Relaxed structures from a DFT study of N(CH3)2 adsorbed on Al-terminated RuAl(100)

They can include metastable forms and reference structures, such as a clean host or a free molecule. Learned potentials proposed many of the starting structures, and made any amorphous part.

A slab (Al48C2H6NRu36), relaxed in rev-vdW-DF2 with the first 48 atoms held:
93
Lattice="10.7907 0 0 -4.1503 9.9606 0 0 0 25" pbc="T T F"
Al 0 0 6
Al 4.15 0.83 6
Al 8.3 1.66 6
Al 1.66 2.49 6
Al 5.81 3.32 6
Al -0.83 4.15 6
Al 3.32 4.98 6
Al 7.471 5.81 6
Al 0.83 6.64 6
Al 4.98 7.471 6
Al -1.66 8.3 6
Al 2.49 9.131 6
Ru 2.075 0.415 7.496
Ru 6.225 1.245 7.496
Ru -0.415 2.075 7.496
Ru 3.735 2.905 7.496
Ru 7.886 3.735 7.496
Ru 1.245 4.565 7.496
Ru 5.395 5.395 7.496
Ru -1.245 6.225 7.496
Ru 2.905 7.056 7.496
Ru 7.055 7.886 7.496
Ru 0.415 8.716 7.496
Ru 4.565 9.546 7.496
Al 0 0 8.993
Al 4.15 0.83 8.993
Al 8.3 1.66 8.993
Al 1.66 2.49 8.993
Al 5.81 3.32 8.993
Al -0.83 4.15 8.993
Al 3.32 4.98 8.993
Al 7.471 5.81 8.993
Al 0.83 6.64 8.993
Al 4.98 7.471 8.993
Al -1.66 8.3 8.993
Al 2.49 9.131 8.993
Ru 2.075 0.415 10.489
Ru 6.225 1.245 10.489
Ru -0.415 2.075 10.489
Ru 3.735 2.905 10.489
Ru 7.886 3.735 10.489
Ru 1.245 4.565 10.489
Ru 5.395 5.395 10.489
Ru -1.245 6.225 10.489
Ru 2.905 7.056 10.489
Ru 7.055 7.886 10.489
Ru 0.415 8.716 10.489
Ru 4.565 9.546 10.489
Al 10.777 0.009 11.983
Al 4.128 0.841 11.962
Al 8.322 1.645 11.982
Al 1.66 2.49 11.991
Al 5.788 3.335 11.981
Al -0.808 4.139 11.962
Al 3.334 4.971 11.983
Al 7.452 5.827 11.962
Al 0.836 6.636 11.96
Al 4.98 7.471 11.991
Al -1.666 8.305 11.96
Al 2.509 9.114 11.962
Ru 6.223 1.241 13.435
Ru 7.888 3.739 13.435
Ru 2.067 0.414 13.524
Ru 1.253 4.566 13.524
Ru -1.24 6.233 13.508
Ru 2.908 7.048 13.524
Ru 7.053 7.893 13.524
Ru 0.41 8.708 13.508
Ru -0.451 2.069 13.601
Ru 3.771 2.911 13.601
Ru 5.404 5.36 13.601
Ru 4.557 9.581 13.601
Al 4.17 0.816 14.758
Al 1.66 2.49 14.795
Al -0.849 4.164 14.758
Al 3.313 4.985 14.831
Al 7.491 5.798 14.758
Al 0.834 6.638 14.791
Al 4.98 7.471 14.795
Al -1.664 8.303 14.791
Al 2.47 9.143 14.758
Al -4.143 9.956 14.831
Al 8.175 1.744 14.963
Al 5.935 3.237 14.963
N 7.054 2.491 16.581
H 5.892 0.733 16.88
H 8.222 4.246 16.88
C 6.402 1.512 17.47
C 7.707 3.469 17.469
H 7.14 1.013 18.124
H 5.647 1.997 18.116
H 8.459 2.983 18.118
H 6.969 3.973 18.121

A slab (Al48C2H6NRu36), relaxed in rev-vdW-DF2 with the first 48 atoms held:
93
Lattice="10.7907 0 0 -4.1503 9.9606 0 0 0 25" pbc="T T F"
Al 0 0 6
Al 4.15 0.83 6
Al 8.3 1.66 6
Al 1.66 2.49 6
Al 5.81 3.32 6
Al -0.83 4.15 6
Al 3.32 4.98 6
Al 7.471 5.81 6
Al 0.83 6.64 6
Al 4.98 7.471 6
Al -1.66 8.3 6
Al 2.49 9.131 6
Ru 2.075 0.415 7.496
Ru 6.225 1.245 7.496
Ru -0.415 2.075 7.496
Ru 3.735 2.905 7.496
Ru 7.886 3.735 7.496
Ru 1.245 4.565 7.496
Ru 5.395 5.395 7.496
Ru -1.245 6.225 7.496
Ru 2.905 7.056 7.496
Ru 7.055 7.886 7.496
Ru 0.415 8.716 7.496
Ru 4.565 9.546 7.496
Al 0 0 8.993
Al 4.15 0.83 8.993
Al 8.3 1.66 8.993
Al 1.66 2.49 8.993
Al 5.81 3.32 8.993
Al -0.83 4.15 8.993
Al 3.32 4.98 8.993
Al 7.471 5.81 8.993
Al 0.83 6.64 8.993
Al 4.98 7.471 8.993
Al -1.66 8.3 8.993
Al 2.49 9.131 8.993
Ru 2.075 0.415 10.489
Ru 6.225 1.245 10.489
Ru -0.415 2.075 10.489
Ru 3.735 2.905 10.489
Ru 7.886 3.735 10.489
Ru 1.245 4.565 10.489
Ru 5.395 5.395 10.489
Ru -1.245 6.225 10.489
Ru 2.905 7.056 10.489
Ru 7.055 7.886 10.489
Ru 0.415 8.716 10.489
Ru 4.565 9.546 10.489
Al 4.149 0.828 11.968
Al 8.299 1.672 11.974
Al 1.66 2.487 11.969
Al 5.814 3.325 11.974
Al -0.828 4.146 11.969
Al 3.332 4.984 11.974
Al 7.469 5.808 11.986
Al 0.825 6.639 11.971
Al 4.975 7.47 11.969
Al -1.661 8.299 11.972
Al 2.488 9.129 11.969
Al 6.641 9.955 11.971
Ru 2.077 0.41 13.533
Ru 6.223 1.245 13.525
Ru -0.412 2.068 13.531
Ru 3.737 2.903 13.525
Ru 7.883 3.762 13.544
Ru 1.257 4.563 13.527
Ru 5.421 5.404 13.544
Ru -1.263 6.215 13.523
Ru 2.897 7.056 13.531
Ru 7.053 7.865 13.523
Ru 0.41 8.715 13.533
Ru 4.559 9.556 13.528
Al 4.15 0.83 14.798
Al 8.294 1.687 14.792
Al 1.661 2.488 14.797
Al 5.815 3.327 14.794
Al -0.823 4.15 14.779
Al 3.348 4.985 14.792
Al 0.806 6.632 14.786
Al 4.977 7.478 14.779
Al -1.677 8.276 14.799
Al 2.488 9.131 14.797
Al 6.642 9.935 14.786
Al 7.491 5.842 15.047
N 7.591 5.99 16.911
H -1.394 4.93 17.154
H 5.916 7.248 17.154
C 8.455 5.142 17.698
C 6.475 6.46 17.698
H 8 4.156 17.954
H 5.74 5.661 17.954
H -2.049 5.627 18.652
H 6.811 6.912 18.652

A slab (Al48C2H6NRu36), relaxed in rev-vdW-DF2 with the first 48 atoms held:
93
Lattice="10.7907 0 0 -4.1503 9.9606 0 0 0 25" pbc="T T F"
Al 0 0 6
Al 4.15 0.83 6
Al 8.3 1.66 6
Al 1.66 2.49 6
Al 5.81 3.32 6
Al -0.83 4.15 6
Al 3.32 4.98 6
Al 7.471 5.81 6
Al 0.83 6.64 6
Al 4.98 7.471 6
Al -1.66 8.3 6
Al 2.49 9.131 6
Ru 2.075 0.415 7.496
Ru 6.225 1.245 7.496
Ru -0.415 2.075 7.496
Ru 3.735 2.905 7.496
Ru 7.886 3.735 7.496
Ru 1.245 4.565 7.496
Ru 5.395 5.395 7.496
Ru -1.245 6.225 7.496
Ru 2.905 7.056 7.496
Ru 7.055 7.886 7.496
Ru 0.415 8.716 7.496
Ru 4.565 9.546 7.496
Al 0 0 8.993
Al 4.15 0.83 8.993
Al 8.3 1.66 8.993
Al 1.66 2.49 8.993
Al 5.81 3.32 8.993
Al -0.83 4.15 8.993
Al 3.32 4.98 8.993
Al 7.471 5.81 8.993
Al 0.83 6.64 8.993
Al 4.98 7.471 8.993
Al -1.66 8.3 8.993
Al 2.49 9.131 8.993
Ru 2.075 0.415 10.489
Ru 6.225 1.245 10.489
Ru -0.415 2.075 10.489
Ru 3.735 2.905 10.489
Ru 7.886 3.735 10.489
Ru 1.245 4.565 10.489
Ru 5.395 5.395 10.489
Ru -1.245 6.225 10.489
Ru 2.905 7.056 10.489
Ru 7.055 7.886 10.489
Ru 0.415 8.716 10.489
Ru 4.565 9.546 10.489
Al -0.002 0.004 11.969
Al 4.147 0.825 11.973
Al 8.301 1.663 11.969
Al 1.661 2.479 11.974
Al 5.811 3.322 11.968
Al -0.83 4.156 11.971
Al 3.322 4.982 11.969
Al 7.472 5.812 11.972
Al 0.835 6.64 11.969
Al 4.986 7.472 11.971
Al -1.659 8.302 11.987
Al 2.479 9.127 11.974
Ru 2.077 0.388 13.543
Ru 6.224 1.248 13.524
Ru -0.418 2.082 13.531
Ru 3.738 2.905 13.525
Ru 7.884 3.74 13.533
Ru 1.252 4.555 13.528
Ru 5.401 5.396 13.533
Ru -1.243 6.246 13.525
Ru 2.913 7.055 13.531
Ru 7.074 7.896 13.525
Ru 0.389 8.707 13.543
Ru 4.553 9.548 13.528
Al 10.783 0.001 14.779
Al 4.145 0.823 14.794
Al 8.3 1.662 14.797
Al 1.666 2.463 14.792
Al 5.81 3.32 14.798
Al -0.832 4.176 14.787
Al 3.322 4.98 14.797
Al 7.486 5.834 14.799
Al 0.833 6.634 14.779
Al 5.005 7.479 14.787
Al 2.463 9.126 14.792
Al -1.68 8.271 15.048
N -1.769 8.138 16.913
H -0.083 6.896 17.159
H -3.582 9.188 17.156
C -0.645 7.685 17.697
C -2.635 8.988 17.696
H 1.965 0.018 17.942
H 0.084 8.493 17.942
H -0.973 7.239 18.658
H -2.914 8.51 18.656

A slab (Al48C2H6NRu36), relaxed in rev-vdW-DF2 with the first 48 atoms held:
93
Lattice="10.7907 0 0 -4.1503 9.9606 0 0 0 25" pbc="T T F"
Al 0 0 6
Al 4.15 0.83 6
Al 8.3 1.66 6
Al 1.66 2.49 6
Al 5.81 3.32 6
Al -0.83 4.15 6
Al 3.32 4.98 6
Al 7.471 5.81 6
Al 0.83 6.64 6
Al 4.98 7.471 6
Al -1.66 8.3 6
Al 2.49 9.131 6
Ru 2.075 0.415 7.496
Ru 6.225 1.245 7.496
Ru -0.415 2.075 7.496
Ru 3.735 2.905 7.496
Ru 7.886 3.735 7.496
Ru 1.245 4.565 7.496
Ru 5.395 5.395 7.496
Ru -1.245 6.225 7.496
Ru 2.905 7.056 7.496
Ru 7.055 7.886 7.496
Ru 0.415 8.716 7.496
Ru 4.565 9.546 7.496
Al 0 0 8.993
Al 4.15 0.83 8.993
Al 8.3 1.66 8.993
Al 1.66 2.49 8.993
Al 5.81 3.32 8.993
Al -0.83 4.15 8.993
Al 3.32 4.98 8.993
Al 7.471 5.81 8.993
Al 0.83 6.64 8.993
Al 4.98 7.471 8.993
Al -1.66 8.3 8.993
Al 2.49 9.131 8.993
Ru 2.075 0.415 10.489
Ru 6.225 1.245 10.489
Ru -0.415 2.075 10.489
Ru 3.735 2.905 10.489
Ru 7.886 3.735 10.489
Ru 1.245 4.565 10.489
Ru 5.395 5.395 10.489
Ru -1.245 6.225 10.489
Ru 2.905 7.056 10.489
Ru 7.055 7.886 10.489
Ru 0.415 8.716 10.489
Ru 4.565 9.546 10.489
Al 4.153 0.835 11.974
Al 8.302 1.656 11.969
Al 1.671 2.494 11.974
Al 5.809 3.318 11.987
Al -0.835 4.149 11.971
Al 3.315 4.98 11.969
Al 7.469 5.809 11.972
Al 0.828 6.639 11.969
Al 4.981 7.465 11.971
Al -1.661 8.299 11.968
Al 2.489 9.142 11.974
Al 6.64 9.958 11.969
Ru 2.076 0.412 13.525
Ru 6.223 1.272 13.544
Ru -0.403 2.073 13.528
Ru 3.761 2.913 13.544
Ru 7.868 3.725 13.524
Ru 1.237 4.566 13.531
Ru 5.393 5.375 13.524
Ru -1.25 6.225 13.533
Ru 2.898 7.066 13.527
Ru 7.057 7.88 13.533
Ru 0.412 8.716 13.525
Ru 4.568 9.538 13.531
Al 4.155 0.837 14.794
Al 8.308 1.66 14.778
Al 1.688 2.495 14.792
Al -0.854 4.142 14.787
Al 3.317 4.987 14.779
Al 7.454 5.786 14.799
Al 0.828 6.641 14.797
Al 4.982 7.445 14.787
Al -1.66 8.301 14.798
Al 2.484 9.158 14.792
Al -4.149 9.959 14.797
Al 5.831 3.351 15.048
N 5.928 3.492 16.911
H 7.732 2.428 17.153
H 4.254 4.752 17.157
C 6.789 2.639 17.696
C 4.812 3.962 17.699
H 6.332 1.653 17.948
H 4.077 3.162 17.953
H 7.076 3.12 18.653
H 5.149 4.411 18.654
